Relaxed structures: amorphous SiO2/HfO2 with an oxide layer of 75% Gd and 25% Ti

Each slab has the added oxide between SiO2 below and HfO2 above. Learned potentials melted, quenched and relaxed it. DFT then relaxed only its middle, for up to 12 steps.

A slab (Gd6Hf24O109Si24Ti2), relaxed in r2SCAN:
165
Lattice="10.5 0 0 0 10.5 0 0 0 29" pbc="T T F"
O 3.506 0.895 5.188
O 6.03 0.002 5.316
O 0.724 1.404 5.339
O 8.492 1.073 5.416
O 3.828 8.836 5.627
Si 4.524 10.298 5.851
Si 2.151 1.126 6.071
Si 9.848 1.529 6.196
O 7.426 4.479 6.245
O 1.508 7.546 6.189
Si 7.138 0.727 6.261
O 4.62 3.964 6.301
O 1.972 4.996 6.397
O 9.909 5.659 6.479
O 9.697 3.078 6.602
Si 2.565 8.672 6.672
O 6.497 2.115 6.832
O 1.912 10.171 6.793
Si 6.124 3.7 6.904
Si 0.924 6.165 6.863
O 2.488 2.455 6.967
Si 3.104 3.962 6.968
Si 8.919 4.444 6.95
O 7.571 10.186 7.445
O 4.598 0.019 7.49
O 9.974 0.565 7.509
O 3.237 8.404 8.146
Si 8.942 10.105 8.327
O 6.092 4.233 8.447
O 3.309 4.565 8.433
O 0.801 6.593 8.432
O 8.658 4.427 8.569
O 9.435 8.549 8.562
O 7.276 6.83 8.743
Si 4.135 9.627 8.774
Si 10.394 7.532 9.357
O 5.449 8.924 9.39
Si 8.19 5.677 9.487
O 3.441 0.212 9.694
Si 6.151 7.529 9.727
O 8.852 0.17 9.87
Si 5.715 4.809 9.906
O 5.081 6.323 9.872
Si 3.054 4.18 10.068
O 0.977 8.418 10.115
O 9.418 6.475 10.182
O 2.397 2.667 10.279
O 4.585 3.945 10.638
O 7.213 4.98 10.632
Si 2.797 1.16 10.827
O 2.335 5.39 10.9
O 6.927 7.743 11.109
O 1.61 0.217 11.398
Si 9.026 0.15 11.523
Si 1.109 9.171 11.538
O 3.867 1.256 12.005
O 10.065 9.419 11.985
O 7.58 10.136 12.126
O 9.403 1.511 12.242
Si 1.954 6.388 12.223
O 2.225 8.136 12.248
O 0.382 6.415 12.418
Si 7.022 8.638 12.447
Gd 8.883 5.949 13.089
O 5.634 8.882 13.212
O 5.434 2.753 13.299
O 2.983 5.954 13.409
Si 4.181 1.754 13.485
O 7.996 7.896 13.472
O 7.316 4.324 14.131
O 10.287 4.484 14.124
O 2.957 2.488 14.246
Gd 9.678 2.382 14.252
Gd 4.018 7.879 14.35
O 4.547 0.546 14.517
Si 6.479 2.975 14.507
O 7.448 1.688 14.681
Gd 6.702 10.025 15.051
O 0.411 0.67 15.19
Gd 3.232 4.55 15.217
O 5.275 6.06 15.243
O 8.521 6.115 15.466
O 2.331 8.875 15.487
Gd 2.715 0.584 15.836
O 5.563 3.446 15.811
Ti 6.841 5.373 15.797
O 1.605 6.132 15.945
O 5.242 8.77 15.946
Hf 10.277 5.114 16.015
O 8.826 9.534 16.032
O 8.987 3.505 16.181
O 1.432 3.464 16.251
Si 10.061 0.02 16.389
Hf 1.663 7.802 17.055
O 9.657 1.223 17.422
O 10.129 7.013 17.401
O 0.426 9.621 17.486
O 3.451 2.075 17.563
O 3.499 4.548 17.649
O 6.899 4.64 17.636
O 3.544 7.241 17.553
O 6.909 7.233 17.59
O 6.876 9.795 17.74
O 3.518 9.939 17.691
O 6.915 2.072 17.807
Hf 8.514 8.354 17.88
Hf 5.11 8.547 17.939
Hf 5.199 3.18 18.009
Ti 1.89 3.397 18.011
O 10.478 4.363 18.022
Hf 8.644 3.079 18.102
O 1.468 1.809 18.977
O 1.606 6.971 19.096
Hf 3.347 0.62 19.246
Hf 3.427 5.944 19.194
Hf 10.457 0.44 19.266
Hf 6.903 0.633 19.262
Hf 6.887 5.91 19.26
Hf 10.383 5.921 19.281
O 5.17 7.025 19.449
O 5.117 1.75 19.452
O 8.646 7.014 19.462
O 8.776 9.631 19.515
O 8.735 1.699 19.628
O 5.207 4.471 19.636
O 1.834 4.49 19.676
O 8.563 4.482 19.679
O 5.157 9.755 19.697
O 1.683 9.903 19.794
O 3.425 0.394 21.348
O 6.929 0.395 21.35
O 10.43 0.396 21.344
O 3.417 5.645 21.34
O 6.921 5.644 21.336
O 10.432 5.645 21.34
O 3.428 3.118 21.541
O 6.933 3.119 21.538
O 10.431 3.118 21.543
O 3.424 8.369 21.542
O 6.926 8.369 21.533
O 10.425 8.37 21.536
Hf 1.679 4.236 21.829
Hf 5.178 4.235 21.822
Hf 8.682 4.233 21.825
Hf 1.674 9.486 21.829
Hf 5.176 9.486 21.832
Hf 8.677 9.486 21.828
Hf 3.43 1.649 22.932
Hf 10.431 1.647 22.932
Hf 6.931 1.652 22.932
Hf 3.422 6.897 22.926
Hf 6.924 6.899 22.921
Hf 10.425 6.9 22.925
O 1.677 0.355 23.304
O 5.179 0.356 23.305
O 8.684 0.356 23.302
O 1.675 5.606 23.302
O 5.172 5.605 23.291
O 8.675 5.608 23.292
O 1.681 2.798 23.359
O 5.182 2.798 23.352
O 8.68 2.799 23.359
O 1.671 8.049 23.355
O 5.176 8.046 23.354
O 8.672 8.048 23.353

A slab (Gd6Hf24O109Si24Ti2), relaxed in r2SCAN:
165
Lattice="10.5 0 0 0 10.5 0 0 0 29" pbc="T T F"
O 4.682 3.587 5.182
O 3.889 1.062 5.266
O 7.399 4.626 5.294
O 5.248 6.187 5.259
O 4.439 8.883 5.356
O 2.062 2.992 5.618
O 0.279 1.008 5.698
Si 5.783 4.693 5.677
Si 3.622 2.554 5.905
O 9.86 3.636 5.87
O 9.553 6.292 6.028
O 8.658 9.953 5.955
Si 5.192 7.603 6.054
Si 4.602 10.347 6.063
O 6.201 0.14 6.231
Si 0.587 2.57 6.19
Si 8.778 4.847 6.194
O 6.732 8.081 6.331
O 0.325 8.695 6.465
Si 10.162 10.208 6.496
Si 7.301 9.563 6.733
Si 10.303 7.266 7.119
O 5.727 4.439 7.269
O 4.367 7.405 7.424
O 3.867 2.398 7.524
O 4.069 10.345 7.608
O 8.222 4.952 7.741
O 1.017 6.368 7.735
O 0.714 2.523 7.806
O 10.142 0.188 8.05
O 7.586 9.566 8.336
Si 6.739 4.906 8.427
O 9.318 7.638 8.363
Si 4.22 1.172 8.55
Si 10.347 1.604 8.817
O 8.831 2.223 8.857
Si 4.479 6.776 8.897
O 3.204 5.854 9.132
O 5.933 6.099 9.077
O 5.677 1.19 9.22
Si 1.588 6.001 9.242
Si 8.479 8.657 9.339
O 6.875 3.835 9.636
O 3.179 1.065 9.788
O 1.206 4.588 10.005
O 4.678 7.965 9.987
Si 7.996 2.804 10.112
O 7.486 7.748 10.224
O 0.401 1.673 10.338
O 1.204 7.154 10.334
O 9.183 9.69 10.385
Si 6.042 0.8 10.763
Si 6.055 8.153 10.882
O 7.416 1.574 10.999
O 6.125 9.755 11.088
O 9.06 3.43 11.16
Si 3.381 1.549 11.331
O 3.063 3.126 11.359
Si 1.861 4.183 11.472
Si 10.208 2.406 11.657
O 4.938 1.431 11.765
Si 1.36 6.97 11.968
O 0.536 9.531 12.04
Si 9.49 10.007 11.959
O 2.291 5.593 12.16
O 5.856 7.302 12.213
O 2.654 0.505 12.339
O 0.784 3.354 12.389
O 9.641 1.13 12.503
O 2.536 8.107 12.488
O 0.055 6.917 12.83
Si 1.904 9.646 12.861
O 8.436 9.457 13.004
Hf 4.407 7.38 13.516
O 4.628 9.106 14.203
Gd 9.022 7.463 14.405
O 1.81 9.721 14.421
O 3.969 2.912 14.596
O 4.628 5.896 14.659
Gd 8.46 0.622 14.804
Gd 4.335 0.707 14.913
O 9.05 3.984 14.9
O 9.648 9.365 15.348
O 7.315 6.403 15.394
O 6.437 1.005 15.648
Ti 4.275 4.285 15.689
Gd 0.575 4.396 15.975
Ti 7.824 4.723 15.962
O 2.607 5.04 15.976
O 10.075 6.408 15.968
O 10.085 1.288 16.083
O 6.248 3.776 16.052
Hf 0.845 10.119 16.165
O 2.704 0.708 16.321
Hf 6.332 2.099 17.424
O 4.306 3.007 17.406
O 0.975 8.447 17.403
O 8.274 3.115 17.502
O 4.509 8.37 17.539
O 4.685 5.549 17.643
O 1.054 2.959 17.723
O 8.193 5.614 17.738
Gd 2.835 6.837 17.716
Gd 6.341 7.118 17.724
O 8.276 8.284 17.664
O 0.897 5.588 17.92
O 0.945 0.458 18.046
Hf 9.827 6.963 17.983
O 7.869 0.683 18.129
Hf 2.858 1.685 18.118
O 4.872 0.726 18.229
Hf 9.741 1.757 18.167
O 6.305 3.175 19.232
Hf 4.449 9.5 19.189
Hf 4.58 4.367 19.25
Hf 8.057 4.364 19.327
Hf 8.226 9.529 19.251
Hf 1.121 4.271 19.389
Hf 1.109 9.47 19.394
O 2.748 8.368 19.46
O 9.936 8.373 19.547
O 6.343 8.872 19.464
O 2.87 3.157 19.554
O 9.792 3.193 19.592
O 2.85 5.648 19.719
O 6.339 5.72 19.749
O 2.808 0.408 19.75
O 9.772 0.444 19.812
O 9.715 5.746 19.782
O 1.058 4.566 21.419
O 4.557 4.566 21.419
O 8.052 4.568 21.421
O 1.067 9.816 21.415
O 4.569 9.816 21.42
O 8.063 9.818 21.416
O 1.06 1.845 21.609
O 4.561 1.844 21.616
O 8.06 1.848 21.613
O 1.061 7.095 21.613
O 4.564 7.095 21.615
O 8.062 7.096 21.614
Hf 2.81 0.732 21.899
Hf 6.311 0.731 21.902
Hf 9.81 0.733 21.895
Hf 2.811 5.982 21.9
Hf 6.31 5.981 21.903
Hf 9.81 5.982 21.902
Hf 1.058 3.317 23.002
Hf 4.557 3.319 23.004
Hf 8.057 3.318 23.006
Hf 1.064 8.569 23.001
Hf 4.566 8.569 23.006
Hf 8.064 8.569 23.003
O 2.805 2.174 23.425
O 6.309 2.171 23.43
O 9.81 2.17 23.426
O 2.806 4.616 23.377
O 6.301 4.613 23.38
O 9.803 4.613 23.376
O 2.813 7.425 23.425
O 6.315 7.421 23.43
O 9.815 7.423 23.429
O 2.815 9.867 23.376
O 6.317 9.865 23.378
O 9.813 9.865 23.368

A slab (Gd6Hf24O109Si24Ti2), relaxed in r2SCAN:
165
Lattice="10.5 0 0 0 10.5 0 0 0 29" pbc="T T F"
O 6.951 3.549 5.232
O 6.337 0.711 5.302
O 4.456 2.57 5.603
O 8.089 6.135 5.558
O 9.718 8.455 5.615
Si 6.037 2.273 5.744
O 7.079 8.586 5.784
O 1.895 8.942 5.766
O 0.237 0.528 5.909
Si 8.378 7.651 6.15
O 2.039 2.406 6.239
Si 7.242 4.876 6.205
Si 0.393 9.435 6.208
Si 6.135 9.835 6.223
O 3.613 6.975 6.294
O 4.548 9.423 6.274
O 5.799 5.492 6.598
Si 3.227 8.515 6.621
O 9.952 2.892 6.73
Si 0.662 1.818 6.815
Si 3.451 2.865 6.858
O 3.433 4.455 7.141
Si 4.321 5.8 7.164
O 6.229 2.314 7.341
O 8.01 4.345 7.549
O 8.595 7.397 7.737
O 6.647 10.227 7.721
O 0.296 9.447 7.821
Si 8.977 3.139 8.013
O 2.76 8.645 8.195
Si 6.831 1.205 8.342
O 3.767 2.085 8.276
O 0.946 1.65 8.426
O 8.358 1.677 8.444
O 4.397 6.359 8.661
Si 1.286 8.733 8.883
O 0.512 7.299 9.059
Si 9.351 7.405 9.179
O 9.889 3.525 9.319
Si 4.305 1.12 9.492
O 4.483 9.984 9.55
O 5.896 1.517 9.659
Si 0.734 2.687 9.674
O 8.905 8.792 9.911
O 1.98 3.669 9.969
Si 4.465 6.186 10.239
O 8.911 6.213 10.194
O 1.468 9.626 10.245
O 5.332 4.879 10.593
O 3.163 1.272 10.653
O 5.136 7.577 10.682
Si 5.096 9.176 10.846
O 0.594 1.627 10.943
O 2.989 5.933 10.907
O 6.635 9.683 11.02
Si 1.803 0.474 11.095
Si 2.447 4.45 11.348
Si 8.13 9.154 11.298
Si 8.478 6.182 11.766
O 1.029 4.523 12.12
O 7.535 4.951 12.093
O 7.944 7.704 12.116
O 4.189 9.456 12.145
O 3.515 3.699 12.314
O 9.012 10.059 12.268
Ti 5.742 4.486 12.357
O 1.814 0.278 12.7
O 9.72 6.17 12.868
O 5.286 5.9 13.312
Gd 10.099 1.413 13.387
O 5.972 2.89 13.364
Si 0.123 4.89 13.409
Hf 3.026 9.088 13.721
O 9.788 3.613 13.89
Gd 3.159 2.094 13.977
Gd 9.312 8.424 14.108
O 1.293 8.284 14.265
O 1.072 5.353 14.639
O 1.219 2.029 14.849
O 3.843 7.639 14.779
O 9.662 10.452 14.836
O 3.402 0.041 14.933
Si 6.184 2.961 14.984
Hf 5.513 6.468 15.21
O 7.23 7.508 15.299
O 6.124 4.554 15.408
O 4.885 2.08 15.509
O 7.55 2.614 15.76
Hf 1.959 6.864 15.824
O 9.964 7.924 16.101
Gd 0.33 3.748 16.268
O 8.854 5.259 16.312
O 3.792 5.688 16.288
Gd 0.675 10.182 16.397
Ti 4.259 0.536 16.689
O 2.678 3.378 16.977
O 2.098 8.332 17.028
Hf 8.407 7.165 17.053
O 5.378 9.764 17.111
Hf 7.527 4.119 17.208
O 1.095 5.665 17.317
Si 3.792 4.466 17.397
O 2.611 0.232 17.46
O 6.617 6.051 17.599
O 0.269 1.876 17.786
O 5.328 3.864 17.76
O 7.762 8.853 18.196
O 4.469 1.537 18.333
O 7.732 2.324 18.387
O 0.213 9.401 18.367
O 9.334 4.201 18.523
Gd 2.347 2.054 18.883
O 3.59 5.162 18.875
O 9.332 6.955 18.913
O 4.088 8.255 19.015
Hf 2.233 8.96 18.958
Hf 5.867 9.101 19.015
Hf 0.318 5.639 19.174
Hf 6.007 2.194 19.293
Hf 9.632 2.298 19.339
Hf 5.474 5.694 19.327
Hf 9.292 9.082 19.573
O 9.073 0.481 19.837
O 1.062 3.748 19.805
O 1.386 7.327 19.824
O 1.81 0.239 19.927
O 6.388 0.327 19.871
O 6.533 4.088 19.897
O 6.467 7.354 19.897
O 0.023 2.126 21.445
O 0.023 5.627 21.446
O 0.024 9.126 21.447
O 5.272 2.127 21.452
O 5.272 5.626 21.452
O 5.273 9.126 21.451
O 2.55 2.121 21.647
O 7.798 2.122 21.647
O 2.55 5.622 21.645
O 7.799 5.622 21.646
O 2.551 9.122 21.643
O 7.801 9.121 21.647
Hf 1.438 0.371 21.931
Hf 6.688 0.37 21.936
Hf 1.438 3.872 21.93
Hf 6.686 3.872 21.936
Hf 1.438 7.372 21.929
Hf 6.687 7.372 21.936
Hf 4.023 2.12 23.036
Hf 9.275 2.121 23.031
Hf 4.022 5.621 23.036
Hf 9.274 5.621 23.032
Hf 4.023 9.12 23.035
Hf 9.275 9.12 23.033
O 0.07 0.375 23.403
O 5.319 0.373 23.408
O 0.07 3.873 23.402
O 5.319 3.873 23.41
O 0.071 7.374 23.404
O 5.318 7.374 23.41
O 2.878 0.371 23.458
O 8.13 0.371 23.459
O 2.878 3.872 23.458
O 8.13 3.872 23.458
O 2.877 7.371 23.457
O 8.13 7.371 23.46

A slab (Gd6Hf24O109Si24Ti2), relaxed in r2SCAN:
165
Lattice="10.5 0 0 0 10.5 0 0 0 29" pbc="T T F"
O 7.549 8.555 5.073
O 10.416 8.448 5.21
O 9.002 6.321 5.254
O 5.518 10.246 5.417
O 6.22 2.295 5.605
Si 8.935 7.883 5.614
O 3.552 1.296 5.715
O 8.865 1.651 5.798
O 2.268 9.375 5.826
O 0.997 1.225 5.943
O 2.024 6.709 5.867
O 0.493 4.634 6.013
Si 5.123 1.172 6.095
O 8.237 4.099 6.064
Si 1.264 8.144 6.114
Si 6.49 9.203 6.152
Si 2.34 0.419 6.349
Si 7.66 2.62 6.317
Si 9.44 5.14 6.283
Si 1.809 5.321 6.733
Si 10.136 1.412 6.768
O 3.163 4.462 7.035
O 5.609 8.139 7.007
O 8.773 8.165 7.223
O 7.305 10.165 7.2
O 9.89 0.076 7.646
O 5.156 1.197 7.733
O 0.75 8.021 7.663
O 10.246 2.674 7.796
O 9.471 5.821 7.76
O 7.465 2.416 7.921
Si 8.641 9.618 7.925
O 2.434 0.303 7.958
O 1.423 5.681 8.286
O 5.323 3.706 8.433
Si 4.047 4.688 8.427
O 4.529 6.225 8.439
Si 0.167 6.698 8.459
Si 5.025 7.752 8.483
Si 6.013 2.256 8.63
O 3.753 8.69 8.9
Si 10.277 2.826 9.417
Si 2.753 9.888 9.37
O 8.409 9.38 9.512
O 6.198 7.917 9.584
O 3.266 4.534 9.785
O 1.325 2.824 9.911
O 9.584 4.201 9.932
O 10.21 6.793 9.97
O 1.317 9.362 10.033
O 9.532 1.642 10.218
O 6.244 1.965 10.163
Si 7.187 8.84 10.444
Si 2.156 3.939 10.746
O 3.514 10.474 10.745
Si 10.131 5.405 10.86
O 6.382 10.082 11.069
O 1.133 5.052 11.332
Si 6.477 1.128 11.505
Si 0.809 9.207 11.597
O 7.748 8.032 11.729
Si 9.563 1.392 11.831
O 3.044 3.349 11.918
O 10.403 10.491 12.033
O 9.119 5.755 12.057
O 10.409 7.986 12.147
O 7.948 1.318 12.22
Si 3.5 10.007 12.385
Si 8.987 7.308 12.522
O 2.16 9.052 12.477
O 5.472 1.684 12.627
O 10.277 2.367 12.85
O 4.729 9.344 13.185
O 2.96 0.801 13.258
Ti 3.743 2.578 13.339
O 8.622 7.464 14.062
Gd 0.886 1.153 14.39
Gd 6.678 8.74 14.367
Gd 6.69 2.185 14.541
O 4.853 3.518 14.543
O 2.448 2.961 14.594
O 7.458 0.163 15.032
O 7.824 3.878 15.139
O 10.277 9.794 15.09
O 4.847 1.237 15.731
Gd 10.247 7.551 15.802
O 9.762 1.827 15.891
O 5.589 8.463 16.145
Hf 3.765 2.77 16.172
O 0.023 5.24 16.155
Hf 9.286 3.714 16.334
Gd 3.741 9.792 16.254
O 2.214 1.251 16.362
O 1.746 8.514 16.402
Hf 8.947 10.477 16.354
O 8.287 8.507 16.624
O 5.19 3.692 17.833
O 2.709 3.227 17.883
O 8.051 3.61 17.988
Hf 6.617 8.727 17.976
O 5.141 10.075 18.023
O 0.044 10.296 18.024
O 0.125 3.202 18.098
Gd 1.489 5.143 18.139
O 2.887 6.903 18.065
O 0.048 7.056 18.102
O 7.897 0.089 18.221
Hf 1.447 1.491 18.238
O 5.954 6.628 18.241
O 2.63 10.237 18.271
Hf 1.591 8.492 18.412
Ti 6.499 4.881 18.548
O 8.134 8.381 19.454
Hf 4.039 3.248 19.61
Hf 9.359 3.509 19.609
O 8.115 5.31 19.646
Hf 4.146 6.834 19.623
Hf 9.286 10.175 19.6
Hf 9.353 6.877 19.712
Hf 4.107 10.324 19.704
O 2.709 1.637 19.808
O 3.062 5.037 19.81
O 10.196 1.559 20.015
O 0.128 5.051 20.049
O 2.953 8.475 19.978
O 5.265 1.575 20.146
O 5.542 4.862 20.124
O 0.143 8.615 20.126
O 5.467 8.571 20.059
O 4.219 3.309 21.762
O 9.471 3.312 21.752
O 4.221 6.806 21.761
O 9.472 6.804 21.751
O 4.224 10.306 21.76
O 9.475 10.304 21.751
O 1.499 3.3 21.953
O 6.746 3.305 21.957
O 1.499 6.8 21.956
O 6.748 6.803 21.957
O 1.502 10.301 21.95
O 6.749 10.303 21.952
Hf 0.389 1.55 22.235
Hf 5.636 1.553 22.245
Hf 0.386 5.051 22.238
Hf 5.634 5.054 22.247
Hf 0.389 8.55 22.236
Hf 5.637 8.554 22.245
Hf 2.97 3.299 23.346
Hf 8.224 3.304 23.339
Hf 2.971 6.8 23.346
Hf 8.225 6.802 23.34
Hf 2.971 10.3 23.343
Hf 8.225 10.302 23.337
O 4.267 1.553 23.717
O 9.519 1.556 23.705
O 4.265 5.054 23.72
O 9.518 5.056 23.713
O 4.267 8.552 23.716
O 9.519 8.552 23.708
O 1.825 1.548 23.767
O 7.08 1.553 23.767
O 1.824 5.048 23.768
O 7.077 5.053 23.77
O 1.825 8.552 23.767
O 7.079 8.555 23.768

A slab (Gd6Hf24O109Si24Ti2), relaxed in r2SCAN:
165
Lattice="10.5 0 0 0 10.5 0 0 0 29" pbc="T T F"
O 5.884 4.93 5.113
O 6.747 2.186 5.199
O 7.482 9.965 5.265
O 4.007 6.961 5.397
O 6.456 7.503 5.411
O 4.28 2.982 5.562
O 2.08 8.963 5.605
O 2.395 1.121 5.681
O 1.597 6.34 5.735
Si 5.82 3.424 5.769
O 1.711 3.65 5.765
Si 5.43 6.338 5.84
Si 7.099 0.85 6.066
Si 2.645 7.499 6.087
O 8.898 7.745 6.124
Si 7.484 8.54 6.077
Si 2.865 2.581 6.202
O 9.919 5.189 6.184
Si 1.023 4.974 6.376
Si 1.762 10.338 6.436
O 0.201 0.15 6.765
O 5.765 0.5 6.965
Si 9.241 6.435 7.014
O 8.332 1.097 7.085
O 6.34 3.605 7.31
O 5.428 6.012 7.456
O 7.07 8.876 7.625
O 7.943 5.783 7.705
O 2.886 7.628 7.691
O 3.097 2.569 7.801
Si 9.657 0.679 7.896
O 2.472 10.2 7.88
O 1.308 4.886 7.978
Si 6.574 5.019 8.092
O 10.321 6.966 8.135
Si 6.027 9.979 8.216
Si 3.154 8.936 8.613
O 10.076 2.051 8.69
Si 2.519 3.94 8.706
O 4.735 9.194 8.743
O 9.409 9.96 8.896
O 3.775 4.874 9.168
O 6.89 10.496 9.458
O 6.368 4.858 9.674
Si 9.981 6.964 9.727
O 1.919 3.479 10.109
O 8.756 8.01 10.08
O 2.53 8.951 10.08
Si 8.258 9.712 10.105
O 9.287 5.608 10.293
Si 9.698 1.931 10.356
Si 4.867 5.11 10.361
O 0.859 7.073 10.569
O 8.768 0.683 10.871
O 8.838 3.195 10.938
O 5.089 6.527 11.062
O 0.523 1.798 11.295
Si 1.637 8.319 11.252
O 4.663 3.928 11.457
O 7.378 9.212 11.498
Si 1.377 3.146 11.582
Si 9.336 4.62 11.605
Gd 7.151 7 11.598
O 0.403 9.27 11.762
O 0.374 4.328 12.09
O 2.649 8.169 12.503
O 2.58 2.859 12.628
Gd 7.342 0.522 12.687
O 8.35 5.315 12.673
Si 3.962 3.716 12.901
O 5.038 0.106 13.321
Si 10.36 9.25 13.311
O 3.519 5.132 13.547
O 9.135 10.233 13.591
O 9.958 7.711 13.732
Hf 3.278 9.692 13.7
O 5.004 2.986 13.887
O 6.9 7.462 13.884
O 1.189 9.722 14.174
O 7.229 1.761 14.656
O 10.013 2.31 14.668
Ti 8.506 7.147 14.741
Ti 3.554 6.473 14.793
O 4.093 8.335 14.836
O 3.137 0.697 15.085
Hf 5.079 1.233 15.161
Si 8.664 1.962 15.468
Gd 0.807 0.855 15.648
O 5.144 6.175 15.645
Gd 6.274 4.213 15.669
Hf 6.015 8.166 15.703
O 8.123 8.502 15.848
O 5.886 10.095 16.001
O 7.907 5.961 16.104
O 2.435 6.247 16.083
O 9.127 0.726 16.436
O 8.216 3.221 16.428
O 4.814 2.682 16.506
O 1.474 1.359 17.695
O 6.301 7.936 17.738
Gd 8.019 9.819 17.805
Gd 2.983 3.018 17.876
O 1.302 4.6 17.949
O 1.19 8.028 17.874
O 6.538 4.52 17.959
Hf 2.337 6.42 18.139
O 7.003 1.306 18.175
Hf 7.728 6.343 18.169
Hf 8.02 3.035 18.438
O 3.865 4.989 18.425
O 8.94 7.756 18.728
O 8.958 4.935 18.875
O 4.495 10.097 19.024
O 9.79 10.174 19.046
O 3.702 7.382 19.223
O 9.722 2.561 19.289
Hf 0.648 1.066 19.485
O 4.418 2.668 19.476
Hf 5.296 8.347 19.544
Hf 0.233 8.381 19.495
Hf 5.626 1.049 19.597
Hf 0.27 4.41 19.586
Hf 5.339 4.512 19.601
O 6.512 6.357 19.915
O 1.157 6.337 19.954
O 1.627 2.895 20.057
O 6.847 3.02 20.11
O 6.828 9.841 20.064
O 1.56 9.869 20.116
O 0.316 1.148 21.686
O 5.567 1.145 21.688
O 0.312 4.635 21.696
O 5.563 4.635 21.69
O 0.314 8.134 21.686
O 5.565 8.135 21.684
O 2.84 1.138 21.877
O 8.09 1.142 21.884
O 2.837 4.634 21.89
O 8.088 4.638 21.893
O 2.836 8.132 21.875
O 8.087 8.14 21.881
Hf 1.72 2.885 22.176
Hf 6.972 2.889 22.178
Hf 1.72 6.383 22.175
Hf 6.972 6.388 22.173
Hf 1.724 9.886 22.163
Hf 6.975 9.89 22.171
Hf 4.306 1.135 23.267
Hf 9.56 1.139 23.271
Hf 4.308 4.633 23.273
Hf 9.556 4.638 23.279
Hf 4.305 8.133 23.263
Hf 9.556 8.138 23.268
O 0.348 2.885 23.65
O 5.596 2.887 23.647
O 0.347 6.39 23.647
O 5.596 6.387 23.64
O 0.348 9.89 23.63
O 5.596 9.886 23.635
O 3.157 2.881 23.702
O 8.408 2.888 23.707
O 3.158 6.388 23.699
O 8.406 6.393 23.701
O 3.157 9.883 23.688
O 8.409 9.889 23.699
